Relaxed structures from a DFT study of Cl on O's site in amorphous In-Ga-Zn oxide (In:Ga:Zn = 3:2:1)

They can include metastable forms and reference structures, such as a clean host or a free molecule. Learned potentials proposed many of the starting structures, and made any amorphous part.

A periodic cell (ClGa24In36O101Zn12, charge +1), relaxed in r2SCAN:
174
Lattice="12.9798 0 0 0 12.9798 0 0 0 12.9798" pbc="T T T"
Ga 0.199 7.532 0.018
In 1.669 10.851 0.044
O 1.836 6.731 0.13
O 3.737 11.192 0.143
Ga 10.13 1.182 0.349
O 4.481 4.994 0.297
In 8.182 7.65 0.526
O 0.476 9.27 0.613
In 10.837 5.103 0.665
O 11.597 0.166 0.757
In 4.375 2.916 0.766
O 4.303 8.556 0.826
O 8.392 0.779 0.867
In 7.658 2.76 0.9
Zn 4.076 0 1.015
O 10.025 2.926 1.141
Ga 0.943 3.831 1.113
O 8.996 5.794 1.176
O 12.019 6.848 1.225
In 9.733 10.741 1.375
Ga 5.709 5.836 1.473
In 0.534 0.524 1.572
Zn 2.86 7.502 1.593
Ga 4.696 10.137 1.67
O 2.642 1.01 1.844
O 5.938 1.713 1.928
O 9.322 8.746 1.949
O 1.051 11.521 1.992
O 0.188 2.472 2.12
O 6.788 4.282 2.059
O 5.317 11.943 2.099
In 7.143 0.053 2.519
O 1.55 4.926 2.51
O 4.258 6.364 2.619
O 6.92 6.896 2.568
In 0.025 9.493 2.656
O 11.28 10.708 2.73
O 4.028 3.477 2.794
O 11.355 4.839 2.9
In 11.327 2.799 3.004
In 12.978 6.276 3.036
O 1.505 7.852 2.981
O 3.256 10.187 2.952
O 8.608 11.584 2.959
In 8.29 5.336 3.122
O 5.909 9.597 3.122
Ga 3.215 5.027 3.363
O 10.304 1.082 3.561
Zn 6.076 2.923 3.577
Ga 10.024 8.197 3.597
In 3.193 1.747 3.656
O 11.861 8.047 3.85
Ga 1.5 11.797 3.794
In 5.619 7.688 3.932
O 0.041 0.093 3.953
In 4.508 11.383 4.138
In 10.994 12.171 4.112
O 7.475 1.361 4.223
In 7.558 10.246 4.282
O 9.226 3.747 4.428
O 9.413 6.587 4.376
O 0.812 10.282 4.514
O 2.896 12.748 4.51
In 2.494 8.948 4.607
Ga 9.129 1.882 4.728
O 6.376 11.906 4.746
Zn 10.847 5.214 4.849
O 4.839 1.864 4.931
O 6.502 4.39 4.912
O 9.237 9.257 4.915
O 3.95 7.533 5.009
O 1.829 2.322 5.143
O 3.111 4.826 5.205
O 12.837 5.659 5.165
Ga 0.271 1.316 5.327
O 12.095 2.744 5.25
Zn 12.636 7.61 5.69
O 6.578 8.584 5.678
O 3.825 10.288 5.773
In 6.286 0.57 5.979
In 1.136 4.188 6.025
Zn 8.433 7.827 6.123
In 4.962 3.662 6.203
O 1.466 7.969 6.22
O 10.869 12.162 6.169
In 8.149 4.256 6.318
Zn 2.842 1.073 6.491
O 9.61 1.73 6.495
In 3.344 6.549 6.675
O 10.387 4.812 6.762
O 11.056 7.774 6.819
O 0.863 0.452 6.873
O 6.696 2.35 6.914
O 7.802 6.203 6.97
O 7.816 12.309 7.126
O 4.396 0.007 7.189
In 11.263 2.947 7.298
Ga 5.662 8.71 7.295
Ga 4.117 11.174 7.331
Ga 9.525 0.023 7.445
O 3.628 2.671 7.453
O 4.982 5.32 7.601
Zn 1.466 9.289 7.574
O 1.979 5.366 7.665
O 8.534 9.326 7.725
In 10.622 9.633 7.74
O 0.376 3.128 7.801
Ga 10.825 6.268 7.847
O 3.961 8.198 7.833
In 12.359 12.184 7.79
O 5.758 10.473 7.912
O 12.712 10.139 8.056
Ga 7.553 10.879 8.24
Ga 6.549 5.991 8.347
O 2.641 10.687 8.314
O 8.077 3.854 8.407
O 11.606 1.126 8.527
Ga 7.363 2.161 8.64
O 10.298 11.614 8.614
O 6.432 7.823 8.754
Zn 4.254 1.122 8.912
O 8.827 1.042 8.96
Ga 0.589 1.647 8.969
In 2.886 3.937 8.962
Zn 0.929 6.366 9.035
O 12.104 5.852 9.062
O 9.585 6.687 9.186
O 1.445 8.185 9.293
O 10.758 3.434 9.459
O 0.635 12.719 9.536
O 5.954 1.601 9.641
O 2.446 1.87 9.559
In 8.217 8.309 9.712
In 3.44 8.532 9.848
O 10.711 8.996 9.782
Ga 2.135 11.687 9.778
Ga 10.29 1.674 9.861
In 9.091 4.802 9.99
O 7.111 5.639 10.11
O 7.951 10.48 10.062
O 3.72 12.465 10.233
In 12.864 9.439 10.252
O 1.406 4.929 10.36
O 4.057 4.211 10.618
Zn 10.102 10.847 10.612
In 12.383 4.268 10.723
O 0.12 2.127 10.798
Ga 10.686 7.26 10.806
O 4.817 9.64 10.934
O 1.78 10.309 10.974
O 4.168 7.064 11.173
O 11.933 11.021 11.254
Cl 8.559 2.87 11.4
O 10.603 5.431 11.447
O 12.421 7.679 11.35
Ga 4.599 11.395 11.448
In 12.385 0.014 11.52
O 10.5 0.856 11.465
Zn 5.875 1.248 11.513
In 5.783 4.957 11.499
In 2.213 1.721 11.631
O 9.069 7.857 11.591
O 6.214 12.205 11.831
In 2.818 5.418 11.885
Ga 7.442 10.825 11.872
Ga 5.272 8.231 12.254
O 4.108 1.221 12.444
O 9.176 11.08 12.436
O 1.254 0.001 12.515
O 6.123 3.033 12.451
O 6.379 6.675 12.838
O 6.821 9.322 12.772
O 2.318 3.38 12.948
O 12.626 4.314 12.891

A periodic cell (ClGa24In36O101Zn12, charge +1), relaxed in HSE06:
174
Lattice="12.9798 0 0 0 12.9798 0 0 0 12.9798" pbc="T T T"
Ga 0.195 7.538 0.025
In 1.622 10.872 0.034
O 1.832 6.739 0.115
O 3.694 11.21 0.165
Ga 10.135 1.212 0.324
O 4.484 5 0.298
In 8.207 7.622 0.469
O 0.462 9.271 0.626
O 11.623 0.236 0.722
In 10.84 5.094 0.667
O 8.394 0.821 0.841
In 4.387 2.938 0.762
In 7.666 2.79 0.88
O 4.277 8.597 0.862
Zn 4.045 0.017 1.023
O 10.023 2.939 1.141
Ga 0.94 3.843 1.11
O 9 5.787 1.175
O 12.031 6.821 1.224
In 9.681 10.702 1.377
Ga 5.713 5.833 1.495
In 0.537 0.557 1.563
Zn 2.843 7.485 1.599
Ga 4.595 10.185 1.714
O 2.622 0.999 1.882
O 5.946 1.734 1.908
O 9.342 8.696 1.901
O 0.988 11.542 1.94
O 0.186 2.492 2.116
O 6.801 4.28 2.063
O 5.266 11.964 2.149
In 7.118 0.066 2.437
O 1.554 4.945 2.497
O 4.244 6.35 2.619
O 6.894 6.875 2.631
In 12.954 9.504 2.647
O 11.226 10.738 2.733
O 4.02 3.464 2.788
O 8.406 11.488 2.808
O 11.375 4.816 2.897
In 11.329 2.782 2.998
In 12.978 6.279 3.035
O 1.481 7.875 2.982
O 3.152 10.309 3.002
In 8.291 5.331 3.116
O 5.775 9.595 3.175
Ga 3.209 5.011 3.365
O 10.342 1.043 3.565
Zn 6.092 2.901 3.583
Ga 9.996 8.158 3.571
In 3.212 1.741 3.67
Ga 1.605 11.754 3.694
O 11.836 8.049 3.83
O 0.134 0.113 3.934
In 5.571 7.669 3.955
In 11.177 12.19 4.142
O 7.49 1.29 4.2
In 7.498 10.223 4.228
In 4.511 11.379 4.203
O 9.22 3.707 4.427
O 9.433 6.543 4.352
O 0.77 10.321 4.462
O 2.915 12.758 4.516
In 2.429 8.963 4.63
Ga 9.138 1.835 4.709
Zn 10.864 5.187 4.836
O 9.149 9.211 4.844
O 4.86 1.857 4.935
O 6.517 4.347 4.929
O 6.357 11.83 4.862
O 3.878 7.541 4.99
O 1.863 2.345 5.153
O 12.113 2.72 5.241
O 3.117 4.827 5.206
O 12.858 5.66 5.155
Ga 0.325 1.323 5.322
Zn 12.617 7.614 5.677
O 6.529 8.534 5.695
O 3.754 10.292 5.8
In 6.309 0.555 5.976
In 1.157 4.202 6.028
Zn 8.402 7.839 6.124
In 4.989 3.641 6.22
O 1.431 8 6.241
O 10.926 12.14 6.172
In 8.172 4.25 6.303
Zn 2.863 1.072 6.5
O 9.636 1.695 6.472
In 3.368 6.542 6.67
O 10.425 4.803 6.757
O 11.053 7.788 6.827
O 0.878 0.472 6.885
O 6.704 2.317 6.92
O 7.829 6.185 6.962
O 7.836 12.318 7.152
O 4.4 12.974 7.207
In 11.277 2.929 7.269
Ga 5.673 8.69 7.33
Ga 4.119 11.163 7.349
Ga 9.547 0.015 7.447
O 3.65 2.679 7.473
O 5.016 5.332 7.562
Zn 1.472 9.289 7.62
O 2.001 5.377 7.67
O 8.557 9.336 7.711
O 0.382 3.144 7.785
Ga 10.827 6.269 7.84
In 10.644 9.637 7.764
In 12.381 12.193 7.798
O 3.981 8.162 7.863
O 5.763 10.457 7.913
O 12.721 10.154 8.094
Ga 7.558 10.874 8.226
Ga 6.578 5.98 8.339
O 8.105 3.836 8.378
O 2.669 10.673 8.363
O 11.623 1.138 8.512
Ga 7.382 2.149 8.637
O 10.32 11.618 8.605
O 6.481 7.808 8.762
Zn 4.274 1.124 8.917
O 8.856 1.054 8.952
Ga 0.598 1.662 8.961
In 2.883 3.94 8.967
Zn 0.934 6.369 9.042
O 12.085 5.928 9.103
O 9.576 6.669 9.17
O 1.461 8.189 9.336
O 10.779 3.447 9.443
O 0.649 12.739 9.529
O 5.976 1.597 9.649
O 2.453 1.891 9.568
In 8.26 8.323 9.698
Ga 10.315 1.692 9.843
O 10.706 8.994 9.783
Ga 2.135 11.698 9.794
In 3.454 8.515 9.863
In 9.096 4.788 9.973
O 7.951 10.477 10.047
O 7.105 5.58 10.095
In 12.858 9.453 10.271
O 3.708 12.479 10.268
O 1.4 4.928 10.364
O 4.055 4.265 10.602
Zn 10.109 10.859 10.621
In 12.385 4.267 10.73
O 0.124 2.143 10.781
Ga 10.714 7.224 10.77
O 4.775 9.649 10.969
O 1.744 10.341 10.993
O 4.177 7.079 11.208
O 11.939 11.053 11.243
O 10.513 0.88 11.447
Cl 8.564 2.87 11.386
O 10.607 5.412 11.442
O 12.409 7.711 11.368
In 12.39 0.041 11.521
Zn 5.878 1.254 11.52
In 5.776 4.979 11.504
Ga 4.578 11.4 11.477
In 2.216 1.736 11.629
O 9.088 7.819 11.557
In 2.816 5.424 11.886
Ga 7.437 10.811 11.854
O 6.203 12.184 11.855
Ga 5.261 8.25 12.296
O 6.133 3.06 12.446
O 9.166 11.063 12.434
O 1.255 0.038 12.505
O 4.109 1.25 12.461
O 6.845 9.285 12.725
O 2.318 3.385 12.947
O 12.621 4.309 12.887
O 6.374 6.676 12.873

A periodic cell (Ga24In36O102Zn12), relaxed in r2SCAN:
174
Lattice="12.9798 0 0 0 12.9798 0 0 0 12.9798" pbc="T T T"
O 2.343 3.304 0.018
O 1.833 6.699 0.111
O 3.634 11.205 0.133
O 4.485 4.98 0.263
In 8.061 3.31 0.506
In 8.211 7.582 0.514
Ga 10.041 1.105 0.561
O 0.478 9.207 0.57
In 4.539 2.934 0.747
In 10.917 5.042 0.71
O 8.195 1.134 0.769
O 4.283 8.556 0.834
Ga 0.939 3.755 1.134
O 8.896 5.443 1.084
Zn 4.047 12.975 1.079
O 10.187 2.864 1.243
O 12.01 6.822 1.209
O 11.184 12.81 1.186
In 9.912 10.856 1.297
In 0.274 0.415 1.548
Ga 5.71 5.783 1.484
Zn 2.856 7.466 1.578
Ga 4.614 10.16 1.641
O 9.366 8.713 1.841
O 0.818 11.415 1.862
O 6.715 4.126 2.016
O 2.443 0.457 2.135
O 5.426 1.491 2.133
O 0.117 2.38 2.06
O 5.358 11.851 2.07
In 7.089 0.166 2.288
O 1.522 4.898 2.508
O 4.259 6.316 2.6
O 6.934 6.809 2.596
In 0.054 9.476 2.636
O 8.422 11.576 2.592
O 3.92 3.455 2.728
O 11.451 4.784 2.898
O 3.198 10.381 2.943
O 11.173 10.46 2.884
In 0.021 6.28 3.039
O 1.534 7.864 2.969
O 5.81 9.546 3.145
In 11.346 2.747 3.168
In 8.197 5.196 3.221
Ga 3.189 4.993 3.355
Ga 10.067 8.168 3.5
Ga 1.826 11.851 3.464
In 3.404 1.628 3.565
Zn 6.166 2.837 3.552
O 10.462 0.913 3.798
O 0.213 0.096 3.914
O 11.896 7.997 3.857
In 5.606 7.629 3.954
In 7.618 10.252 3.987
O 7.517 1.299 4.155
O 9.491 6.495 4.228
In 4.667 11.322 4.182
In 11.37 12.007 4.193
O 9.348 3.584 4.444
O 0.904 10.445 4.377
In 2.451 9.026 4.627
O 3.099 12.726 4.622
Ga 9.17 1.713 4.811
O 6.686 4.383 4.84
Zn 10.896 5.207 4.838
O 9.151 9.171 4.776
O 3.852 7.534 4.919
O 6.511 11.775 4.921
O 4.948 1.915 4.985
O 1.982 2.344 5.049
O 3.186 4.829 5.203
O 12.88 5.648 5.175
Ga 0.46 1.324 5.269
O 12.227 2.722 5.305
Zn 12.618 7.584 5.722
O 6.538 8.429 5.689
O 3.908 10.216 5.776
In 6.392 0.555 6.007
In 1.19 4.165 5.993
Zn 8.427 7.872 6.094
In 5.042 3.699 6.182
O 1.439 8.015 6.22
O 11.143 11.497 6.161
In 8.269 4.205 6.348
Zn 3.03 1.083 6.382
O 9.641 1.651 6.611
In 3.405 6.558 6.639
O 10.439 4.748 6.765
O 11.021 7.78 6.819
O 1.01 0.522 6.877
O 6.808 2.392 6.91
O 8.002 6.192 6.947
O 4.523 0.006 7.217
Ga 5.698 8.683 7.303
Ga 4.182 11.175 7.293
In 11.32 2.911 7.398
O 7.86 12.514 7.38
O 3.708 2.693 7.453
O 5.143 5.383 7.48
O 2.038 5.39 7.638
Zn 1.502 9.279 7.612
O 8.58 9.42 7.645
In 10.661 9.777 7.572
In 12.467 12.175 7.663
O 0.468 3.188 7.827
Ga 10.778 6.261 7.843
Ga 9.542 0.25 7.927
O 4.001 8.164 7.855
O 5.796 10.452 7.898
O 12.761 10.14 8.135
Ga 7.569 10.921 8.217
Ga 6.72 5.964 8.313
O 2.688 10.707 8.253
O 11.671 1.049 8.365
O 7.991 3.991 8.489
Ga 7.279 2.29 8.709
O 6.554 7.808 8.704
O 10.309 11.705 8.706
Ga 0.662 1.6 8.823
Zn 4.268 1.116 8.919
In 2.814 3.894 8.939
O 12.119 5.821 8.992
Zn 0.931 6.369 8.981
O 9.604 6.662 9.234
O 8.751 1.267 9.296
O 1.487 8.165 9.311
O 0.698 12.69 9.448
O 2.481 1.827 9.545
O 10.731 3.423 9.536
O 5.914 1.668 9.707
In 8.324 8.377 9.654
O 10.659 9.047 9.724
Ga 2.191 11.661 9.729
In 3.478 8.445 9.866
O 7.915 10.48 10.043
In 9.037 4.853 10.192
O 7.099 5.729 10.163
In 12.838 9.48 10.22
O 1.392 4.933 10.338
O 3.731 12.463 10.265
Ga 9.83 2.109 10.508
O 4.005 4.177 10.595
Zn 10.11 10.863 10.6
O 0.153 2.122 10.667
In 12.384 4.269 10.686
Ga 10.702 7.284 10.809
O 1.754 10.325 10.929
O 4.78 9.618 10.967
In 12.359 0.117 11.163
O 4.229 7 11.202
O 12.432 7.721 11.305
O 11.953 11.091 11.284
In 5.71 5.002 11.434
O 8.797 3.259 11.508
O 10.691 5.49 11.503
Ga 4.578 11.379 11.489
Zn 5.945 1.229 11.581
In 2.211 1.699 11.627
O 9.086 7.849 11.593
O 10.56 0.99 11.725
In 2.771 5.335 11.903
Ga 7.446 10.788 11.867
O 6.206 12.176 11.871
Ga 5.295 8.214 12.28
O 6.242 3.065 12.385
O 9.179 11.113 12.378
O 1.042 0.086 12.504
O 4.105 1.217 12.501
O 6.833 9.279 12.749
O 12.691 4.286 12.86
O 6.399 6.647 12.889
In 1.529 10.891 12.931
Ga 0.19 7.494 12.961

A periodic cell (Ga24In36O102Zn12), relaxed in HSE06:
174
Lattice="12.9798 0 0 0 12.9798 0 0 0 12.9798" pbc="T T T"
O 2.335 3.317 0.007
O 1.837 6.715 0.087
O 3.63 11.215 0.143
O 4.49 4.978 0.265
Ga 10.046 1.118 0.542
In 8.063 3.314 0.494
In 8.229 7.579 0.473
O 0.479 9.218 0.582
In 10.917 5.039 0.714
O 8.202 1.146 0.771
In 4.546 2.941 0.75
O 4.288 8.573 0.847
Zn 4.044 0.004 1.092
Ga 0.932 3.754 1.131
O 8.902 5.446 1.082
O 10.182 2.867 1.241
O 12.026 6.801 1.203
O 11.184 12.826 1.169
In 9.906 10.869 1.297
In 0.271 0.412 1.544
Ga 5.71 5.785 1.498
Zn 2.851 7.465 1.577
Ga 4.598 10.173 1.66
O 9.373 8.7 1.811
O 0.823 11.426 1.857
O 0.113 2.37 2.044
O 6.732 4.124 2.017
O 2.443 0.466 2.148
O 5.438 1.499 2.125
O 5.356 11.855 2.087
In 7.085 0.178 2.271
O 1.518 4.904 2.495
O 4.243 6.308 2.598
O 6.904 6.786 2.645
In 0.042 9.484 2.635
O 8.389 11.572 2.553
O 3.901 3.442 2.718
O 11.47 4.759 2.893
O 11.176 10.496 2.869
In 0.019 6.279 3.034
O 1.516 7.872 2.968
O 3.195 10.39 2.957
In 11.353 2.728 3.155
In 8.188 5.195 3.216
O 5.797 9.546 3.163
Ga 3.182 4.983 3.349
Ga 10.041 8.138 3.475
Ga 1.829 11.858 3.46
In 3.396 1.634 3.578
Zn 6.182 2.823 3.557
O 10.477 0.904 3.805
O 11.875 7.999 3.83
O 0.22 0.103 3.914
In 5.583 7.637 3.97
In 7.602 10.273 3.951
O 7.529 1.272 4.158
O 9.506 6.461 4.195
In 4.654 11.318 4.2
In 11.405 12.004 4.208
O 0.898 10.45 4.353
O 9.343 3.569 4.467
In 2.428 9.027 4.635
O 3.103 12.732 4.614
O 9.09 9.14 4.721
Ga 9.18 1.7 4.813
Zn 10.909 5.179 4.831
O 6.696 4.358 4.851
O 3.825 7.536 4.918
O 6.495 11.761 4.932
O 4.951 1.915 4.98
O 1.98 2.352 5.055
O 3.185 4.826 5.197
O 12.894 5.647 5.163
Ga 0.463 1.33 5.27
O 12.22 2.713 5.297
Zn 12.608 7.59 5.699
O 6.495 8.384 5.722
O 3.87 10.228 5.779
In 6.378 0.547 5.999
In 1.204 4.178 5.996
Zn 8.394 7.897 6.106
In 5.059 3.68 6.192
O 1.415 8.046 6.224
O 11.19 11.47 6.159
In 8.28 4.223 6.337
Zn 3.016 1.078 6.393
O 9.672 1.603 6.608
In 3.432 6.543 6.634
O 10.465 4.744 6.772
O 11.032 7.789 6.83
O 1.006 0.51 6.86
O 6.81 2.366 6.908
O 8.019 6.191 6.947
O 4.512 12.973 7.219
Ga 5.698 8.656 7.342
Ga 4.174 11.163 7.3
In 11.33 2.9 7.389
O 7.824 12.502 7.386
O 3.715 2.697 7.461
O 5.172 5.38 7.453
O 2.061 5.395 7.641
Zn 1.487 9.278 7.642
O 8.596 9.434 7.632
In 10.681 9.782 7.582
In 12.46 12.196 7.68
O 0.478 3.196 7.807
Ga 10.789 6.264 7.843
Ga 9.491 0.234 7.917
O 4.014 8.121 7.882
O 5.786 10.431 7.901
O 12.761 10.166 8.169
Ga 7.554 10.904 8.211
Ga 6.738 5.957 8.311
O 2.704 10.687 8.286
O 11.73 1.08 8.386
O 8.015 3.977 8.46
Ga 7.28 2.292 8.701
O 6.595 7.797 8.721
O 10.314 11.731 8.679
Ga 0.658 1.622 8.839
Zn 4.271 1.117 8.921
In 2.819 3.897 8.943
O 12.112 5.87 9.03
Zn 0.942 6.366 8.989
O 9.603 6.649 9.228
O 8.755 1.276 9.287
O 1.494 8.169 9.342
O 0.715 12.707 9.45
O 10.745 3.429 9.536
O 2.482 1.849 9.56
In 8.364 8.387 9.642
O 5.918 1.676 9.704
O 10.646 9.051 9.709
Ga 2.188 11.66 9.739
In 3.481 8.427 9.876
O 7.921 10.478 10.032
O 7.092 5.668 10.15
In 9.042 4.843 10.18
In 12.83 9.497 10.236
O 1.39 4.926 10.344
O 3.721 12.466 10.28
Ga 9.84 2.115 10.496
O 4.005 4.224 10.582
Zn 10.106 10.872 10.594
O 0.163 2.132 10.682
In 12.386 4.272 10.698
Ga 10.718 7.257 10.789
O 4.743 9.619 10.981
O 1.721 10.353 10.951
In 12.372 0.131 11.159
O 4.243 7.007 11.217
O 12.411 7.76 11.325
O 11.94 11.12 11.252
In 5.705 5.015 11.446
O 8.803 3.26 11.499
O 10.694 5.478 11.501
Ga 4.569 11.379 11.496
Zn 5.931 1.241 11.577
In 2.207 1.707 11.635
O 9.099 7.828 11.568
O 10.571 1 11.71
In 2.769 5.332 11.907
Ga 7.445 10.783 11.855
O 6.202 12.163 11.864
Ga 5.29 8.221 12.294
O 6.243 3.08 12.39
O 9.174 11.099 12.382
O 1.038 0.1 12.508
O 4.098 1.237 12.512
O 6.846 9.26 12.71
O 12.677 4.276 12.863
O 6.404 6.65 12.914
In 1.535 10.898 12.944
Ga 0.193 7.508 12.967

A periodic cell (ClGa24In36O101Zn12, charge -1), relaxed in r2SCAN:
174
Lattice="12.9798 0 0 0 12.9798 0 0 0 12.9798" pbc="T T T"
O 2.37 3.305 0.049
Ga 0.149 7.563 0.013
O 1.809 6.79 0.105
O 3.584 11.214 0.149
In 8.088 3.539 0.239
O 4.452 5.014 0.261
Ga 10.093 1.349 0.464
In 8.24 7.651 0.476
O 0.395 9.288 0.593
In 4.583 2.966 0.691
O 8.273 1.404 0.838
In 10.958 5.131 0.776
O 4.246 8.592 0.835
O 11.247 12.933 0.846
Zn 4.052 0.021 1.031
O 8.949 5.626 1.143
O 10.32 3.034 1.247
Ga 1.003 3.789 1.196
In 9.957 10.95 1.248
O 12.01 6.917 1.288
Ga 5.699 5.831 1.479
In 0.281 0.471 1.553
Zn 2.831 7.506 1.597
Ga 4.581 10.198 1.635
O 6.731 4.176 1.898
O 9.297 8.814 1.897
O 0.792 11.474 1.886
O 2.45 0.486 2.102
O 5.399 1.54 2.097
O 0.211 2.418 2.138
O 5.353 11.888 2.053
In 7.087 0.269 2.161
O 8.403 11.681 2.452
O 1.536 4.962 2.557
O 4.235 6.361 2.594
O 6.884 6.841 2.64
O 3.946 3.505 2.732
In 12.974 9.54 2.664
O 3.176 10.419 2.948
O 11.174 10.636 2.859
O 11.487 4.857 2.963
O 1.499 7.94 2.973
In 0.03 6.357 3.097
O 5.774 9.566 3.133
In 11.401 2.817 3.16
In 8.189 5.241 3.156
Ga 3.204 5.038 3.377
In 3.373 1.671 3.511
Zn 6.147 2.909 3.465
Ga 10.008 8.174 3.513
Ga 1.824 11.882 3.471
O 10.476 0.94 3.567
In 7.632 10.306 3.787
O 0.218 0.149 3.944
O 11.844 8.083 3.895
In 5.554 7.656 3.986
O 7.48 1.331 4.072
O 9.472 6.503 4.221
In 4.671 11.338 4.177
In 11.375 12.089 4.273
O 9.318 3.59 4.436
O 0.875 10.503 4.388
Ga 9.175 1.703 4.63
O 3.108 12.769 4.595
O 6.633 4.44 4.747
In 2.396 9.07 4.656
O 9.064 9.218 4.74
Zn 10.882 5.261 4.86
O 3.758 7.536 4.906
O 6.536 11.78 4.868
O 4.891 1.946 4.985
O 1.984 2.329 5.119
O 3.157 4.842 5.221
O 12.863 5.71 5.218
Ga 0.446 1.333 5.334
O 12.25 2.785 5.295
O 6.422 8.397 5.742
Zn 12.529 7.626 5.786
O 3.861 10.254 5.762
In 6.371 0.579 5.915
In 1.143 4.192 6.003
In 5.048 3.798 6.136
Zn 8.337 7.976 6.098
O 1.353 8.079 6.24
O 11.095 11.47 6.186
Zn 3.242 1.252 6.28
O 9.922 1.314 6.291
In 8.224 4.288 6.263
In 3.363 6.584 6.659
O 6.875 2.438 6.753
O 10.408 4.719 6.761
O 10.872 7.753 6.792
O 8.068 6.26 6.913
O 0.688 0.573 6.997
O 4.508 0.025 7.188
In 11.266 2.874 7.34
Ga 4.11 11.197 7.29
O 5.167 5.483 7.413
Ga 5.631 8.652 7.367
O 7.654 12.497 7.399
O 3.759 2.805 7.457
Zn 1.412 9.329 7.644
O 8.504 9.444 7.633
In 10.587 9.747 7.553
Ga 9.343 0.185 7.674
O 1.962 5.435 7.654
O 0.395 3.22 7.845
In 12.254 12.218 7.835
Ga 10.554 6.252 7.865
O 3.916 8.183 7.893
O 5.683 10.435 7.948
O 12.665 10.173 8.176
O 2.579 10.791 8.217
Ga 7.457 10.877 8.246
Ga 6.789 5.937 8.326
O 7.773 4.172 8.436
O 8.938 1.741 8.637
Ga 7.206 2.417 8.588
O 10.186 11.79 8.627
O 11.556 1.199 8.71
O 6.545 7.791 8.714
Zn 4.251 1.106 8.899
Ga 0.647 1.622 8.855
In 2.741 3.919 8.937
Zn 0.804 6.394 8.989
O 11.921 6.19 9.118
O 9.423 6.512 9.303
O 1.409 8.196 9.327
O 2.492 1.819 9.477
O 10.695 3.602 9.549
O 0.614 12.74 9.527
O 5.907 1.7 9.596
In 8.294 8.314 9.733
O 10.564 9.04 9.66
Ga 2.105 11.693 9.732
In 3.384 8.413 9.904
Ga 10.183 1.866 10
O 7.841 10.426 10.05
O 7.039 5.796 10.225
In 12.738 9.516 10.244
O 1.294 4.981 10.335
O 3.678 12.452 10.258
In 8.91 4.718 10.504
O 3.889 4.17 10.621
Zn 9.991 10.862 10.551
O 0.287 2.191 10.717
Ga 10.766 7.139 10.668
In 12.36 4.193 10.835
O 1.661 10.366 10.944
Cl 8.384 0.416 10.982
O 4.691 9.588 10.978
O 4.176 6.978 11.22
O 11.818 11.192 11.186
In 12.34 0.184 11.346
In 5.604 5.065 11.404
O 12.364 7.806 11.365
Zn 6.054 1.204 11.486
Ga 4.496 11.347 11.485
In 2.278 1.723 11.598
O 10.743 5.442 11.592
O 9.165 7.774 11.59
O 10.841 1.604 11.704
In 2.674 5.341 11.935
Ga 7.398 10.791 11.876
O 6.09 12.1 11.971
O 6.224 3.088 12.249
Ga 5.263 8.206 12.294
O 9.161 10.897 12.379
O 1.1 0.111 12.527
O 4.153 1.232 12.451
O 6.806 9.255 12.719
O 6.382 6.685 12.908
O 12.787 4.405 12.955
In 1.51 10.918 12.962
